Relaxed structures from a DFT study of an interstitial N2 molecule in amorphous In-Ga-Zn oxide (In:Ga:Zn = 1:1:4)

They can include metastable forms and reference structures, such as a clean host or a free molecule. Learned potentials proposed many of the starting structures, and made any amorphous part.

A periodic cell (Ga12In12N2O84Zn48), relaxed in r2SCAN:
158
Lattice="12.5209 0 0 0 12.5209 0 0 0 12.5209" pbc="T T T"
Zn 11.946 8.043 0.148
Zn 11.233 2.053 0.248
O 3.011 3.567 0.209
O 5.929 4.473 0.157
Zn 7.739 10.678 0.201
Ga 7.399 7.693 0.304
O 8.677 9.018 0.316
O 5.314 1.119 0.56
In 9.869 5.303 0.59
Ga 3.667 1.879 0.658
O 5.781 8.476 0.691
O 8.41 3.835 0.928
In 2.168 9.469 0.972
O 0.41 2.71 1.123
O 0.666 5.523 1.209
In 1.149 0.53 1.279
N 3.558 5.679 1.539
O 8.201 6.526 1.546
O 12.411 8.598 1.913
In 9.289 0.05 1.975
Zn 6.297 0.44 2.038
O 10.461 1.79 2.028
O 1.974 11.238 2.008
O 10.945 11.295 1.98
O 7.469 11.353 1.98
In 6.699 4.842 2.081
Ga 12.413 4.199 2.209
O 2.889 1.417 2.277
N 3.081 5.21 2.406
Zn 1.166 7.033 2.392
O 2.892 8.137 2.359
O 10.689 4.827 2.513
Zn 8.985 2.975 2.663
In 4.957 8.395 2.675
O 7.865 1.311 2.921
Ga 11.376 9.782 2.852
Zn 8.628 7.722 2.968
O 5.541 6.373 3.237
Zn 3.385 11.678 3.247
O 5.186 3.58 3.257
O 0.46 0.673 3.429
Zn 7.878 10.271 3.513
O 5.034 0.253 3.594
O 6.911 8.618 3.561
O 9.716 9.249 3.576
Zn 1.876 2.14 3.707
O 8.074 4.43 3.69
Zn 11.435 1.769 3.823
O 0.41 3.413 3.825
Ga 4.981 2.014 4.146
O 0.562 6.585 4.144
Zn 9.806 5.333 4.209
O 4.442 10.062 4.189
Zn 4.444 5.095 4.299
O 12.399 10.084 4.363
Ga 0.596 11.76 4.61
Zn 8.268 0.975 4.842
O 9.88 2.163 4.821
Zn 6.701 7.093 4.804
O 8.859 6.99 4.889
Zn 0.395 8.283 5.024
Zn 5.677 11.407 4.954
O 7.616 11.456 4.983
O 2.393 11.685 5.073
O 3.327 2.085 5.197
O 6.436 2.146 5.325
Zn 7.072 3.987 5.288
In 0.506 4.887 5.322
O 2.831 4.912 5.421
Zn 9.997 8.739 5.434
O 5.772 5.436 5.749
Zn 3.153 9.869 5.724
O 10.952 4.929 5.8
O 12.098 0.016 5.945
O 1.973 8.415 6.139
O 11.447 7.977 6.345
Zn 3.248 0.358 6.371
Zn 9.943 3.309 6.363
Ga 2.785 3.356 6.457
Zn 2.61 6.623 6.472
O 5.164 0.016 6.635
O 8.276 4.397 6.74
Zn 8.393 6.312 6.713
O 0.93 3.121 6.764
O 8.225 0.656 6.88
O 6.867 7.612 6.931
Zn 8.165 11.173 6.854
Ga 6.474 1.29 6.987
O 9.947 10.282 7.005
Zn 0.385 1.305 7.293
O 0.925 5.871 7.267
Ga 11.513 11.335 7.261
Ga 5.603 6.296 7.375
In 11.281 6.246 7.506
O 4.008 7.044 7.66
O 0.398 10.328 7.704
O 3.549 10.412 7.66
Zn 0.797 8.439 7.86
O 2.201 0.73 7.968
O 6.767 10.648 8.097
Zn 9.672 0.85 8.247
O 9.83 2.736 8.218
O 3.246 3.604 8.2
O 6.341 2.503 8.281
O 9.36 6.779 8.295
Zn 10.156 8.768 8.431
Zn 1.925 11.276 8.41
Zn 5.023 11.49 8.394
O 11.622 0.31 8.487
Zn 7.943 3.538 8.491
Zn 6.927 8.729 8.542
Zn 3.764 8.709 8.662
In 1.168 4.348 8.783
Zn 5.092 3.815 8.935
O 6.194 5.457 8.908
O 11.599 4.882 9.069
O 11.785 7.852 9.081
O 2.015 8.457 9.437
O 8.646 9.097 9.619
O 9.034 12.174 9.57
In 2.962 1.74 9.85
Zn 8.327 6.117 9.779
O 5.383 8.607 9.797
Zn 7.73 10.85 9.83
O 4.365 0.053 9.924
In 10.474 3.502 10.091
O 1.08 2.707 10.164
O 8.5 4.245 10.281
O 1.278 11.434 10.252
Zn 12.364 0.359 10.374
Zn 11.889 6.392 10.421
Zn 5.581 6.74 10.434
Zn 0.667 9.541 10.497
O 4.527 3 10.577
O 1.16 5.556 10.599
Zn 2.359 7.107 10.847
O 10.559 1.62 10.941
Ga 8.964 0.691 11.058
O 3.949 6.038 11.05
Zn 5.803 0.535 11.248
O 7.424 1.619 11.191
O 7.345 6.855 11.215
Zn 9.686 8.685 11.216
Zn 2.994 11.687 11.237
O 6.504 11.096 11.314
O 11.408 9.645 11.468
Zn 5.255 9.544 11.571
Zn 7.368 3.426 11.825
Ga 4.336 4.413 11.79
O 10.592 6.885 11.836
O 2.572 0.909 12.004
O 11.242 4.074 11.997
O 1.272 8.266 12.039
In 1.017 4.032 12.063
O 3.566 10.164 12.136
O 12.239 0.226 12.346
O 9.255 12.04 12.45
Zn 11.094 11.187 12.518

A periodic cell (Ga12In12N2O84Zn48), relaxed in HSE06:
158
Lattice="12.5209 0 0 0 12.5209 0 0 0 12.5209" pbc="T T T"
Zn 11.095 11.193 0.016
Zn 11.244 2.058 0.244
O 3.013 3.567 0.196
O 5.925 4.46 0.173
Zn 11.946 8.068 0.157
Zn 7.748 10.68 0.21
Ga 7.402 7.689 0.29
O 8.671 9.015 0.294
O 5.302 1.113 0.565
In 9.886 5.312 0.595
Ga 3.663 1.882 0.656
O 5.794 8.481 0.693
O 8.42 3.864 0.916
In 2.223 9.472 0.961
O 0.408 2.722 1.116
O 0.676 5.522 1.208
In 1.16 0.528 1.276
O 8.202 6.533 1.537
N 3.54 5.669 1.563
O 12.359 8.568 1.943
In 9.287 0.054 1.966
Zn 6.291 0.437 2.046
O 10.451 1.79 2.018
O 1.992 11.236 1.981
O 10.917 11.286 1.995
O 7.477 11.36 1.982
In 6.701 4.855 2.076
Ga 12.419 4.207 2.201
O 2.87 1.431 2.263
O 2.911 8.143 2.349
N 3.06 5.168 2.401
Zn 1.147 7.046 2.398
O 10.702 4.845 2.505
Zn 8.964 2.968 2.631
In 4.967 8.379 2.663
O 7.873 1.3 2.914
Ga 11.359 9.779 2.865
Zn 8.612 7.728 2.965
O 5.543 6.371 3.22
O 5.196 3.577 3.272
Zn 3.379 11.645 3.263
O 0.457 0.662 3.427
Zn 7.87 10.273 3.516
O 5.018 0.261 3.592
O 6.896 8.621 3.56
O 9.7 9.253 3.585
Zn 1.867 2.136 3.705
O 8.072 4.421 3.669
Zn 11.434 1.781 3.797
O 0.405 3.42 3.818
Ga 4.973 2.014 4.155
Zn 9.803 5.32 4.204
O 0.591 6.584 4.164
O 4.439 10.057 4.197
Zn 4.457 5.091 4.304
O 12.395 10.084 4.361
Ga 0.589 11.757 4.611
Zn 8.272 0.977 4.842
O 9.893 2.142 4.834
Zn 6.703 7.097 4.801
O 8.846 6.977 4.875
Zn 0.379 8.279 5.049
Zn 5.666 11.419 4.957
O 7.604 11.457 4.983
O 2.383 11.679 5.078
O 3.321 2.09 5.202
O 6.433 2.141 5.323
Zn 7.069 3.985 5.269
In 0.499 4.883 5.318
O 2.832 4.913 5.417
Zn 9.981 8.727 5.431
O 5.788 5.453 5.74
Zn 3.146 9.864 5.737
O 10.956 4.932 5.801
O 12.113 12.519 5.961
O 1.953 8.42 6.162
Zn 3.245 0.361 6.37
Zn 9.948 3.307 6.361
O 11.417 7.962 6.352
Ga 2.768 3.363 6.451
Zn 2.594 6.62 6.47
O 5.161 0.025 6.64
O 8.276 4.386 6.721
Zn 8.396 6.3 6.709
O 0.923 3.116 6.754
Zn 8.164 11.18 6.85
O 8.221 0.657 6.883
O 6.882 7.612 6.932
Ga 6.476 1.291 6.981
O 9.949 10.29 7.003
Zn 0.391 1.298 7.299
O 0.92 5.845 7.265
Ga 11.514 11.33 7.271
Ga 5.606 6.312 7.362
In 11.289 6.232 7.512
O 4.016 7.069 7.617
O 3.544 10.418 7.67
O 0.376 10.321 7.758
Zn 0.798 8.438 7.889
O 2.207 0.733 7.974
O 6.771 10.655 8.102
O 9.832 2.738 8.222
O 3.233 3.616 8.185
Zn 9.675 0.855 8.251
O 6.34 2.506 8.268
O 9.368 6.754 8.287
Zn 10.164 8.748 8.408
Zn 1.917 11.283 8.415
Zn 5.022 11.494 8.393
O 11.62 0.306 8.489
Zn 7.948 3.53 8.473
Zn 6.928 8.739 8.538
Zn 3.757 8.705 8.659
In 1.169 4.342 8.787
Zn 5.084 3.812 8.915
O 6.171 5.465 8.891
O 11.606 4.862 9.067
O 11.782 7.82 9.074
O 2.019 8.452 9.459
O 8.664 9.089 9.606
O 9.03 12.193 9.579
Zn 8.323 6.112 9.776
O 5.382 8.607 9.788
Zn 7.754 10.844 9.822
O 4.37 0.069 9.926
In 2.97 1.747 9.858
In 10.466 3.504 10.092
O 1.106 2.716 10.162
O 8.5 4.241 10.265
O 1.289 11.44 10.264
Zn 12.37 0.351 10.38
Zn 11.883 6.37 10.423
Zn 5.572 6.742 10.417
Zn 0.687 9.555 10.519
O 4.514 3.022 10.564
O 1.161 5.545 10.6
O 10.558 1.631 10.944
Zn 2.347 7.1 10.87
Ga 8.968 0.699 11.066
O 3.954 6.052 11.085
O 7.432 1.62 11.214
O 7.337 6.854 11.204
Zn 9.699 8.687 11.211
Zn 3.009 11.701 11.234
Zn 5.816 0.528 11.262
O 6.527 11.093 11.309
O 11.415 9.654 11.476
Zn 5.274 9.549 11.564
Zn 7.376 3.436 11.824
Ga 4.34 4.418 11.792
O 10.603 6.884 11.846
O 2.573 0.915 12.003
O 11.242 4.086 11.986
In 1.023 4.035 12.063
O 1.279 8.286 12.067
O 3.584 10.173 12.121
O 12.246 0.227 12.359
O 9.26 12.049 12.454
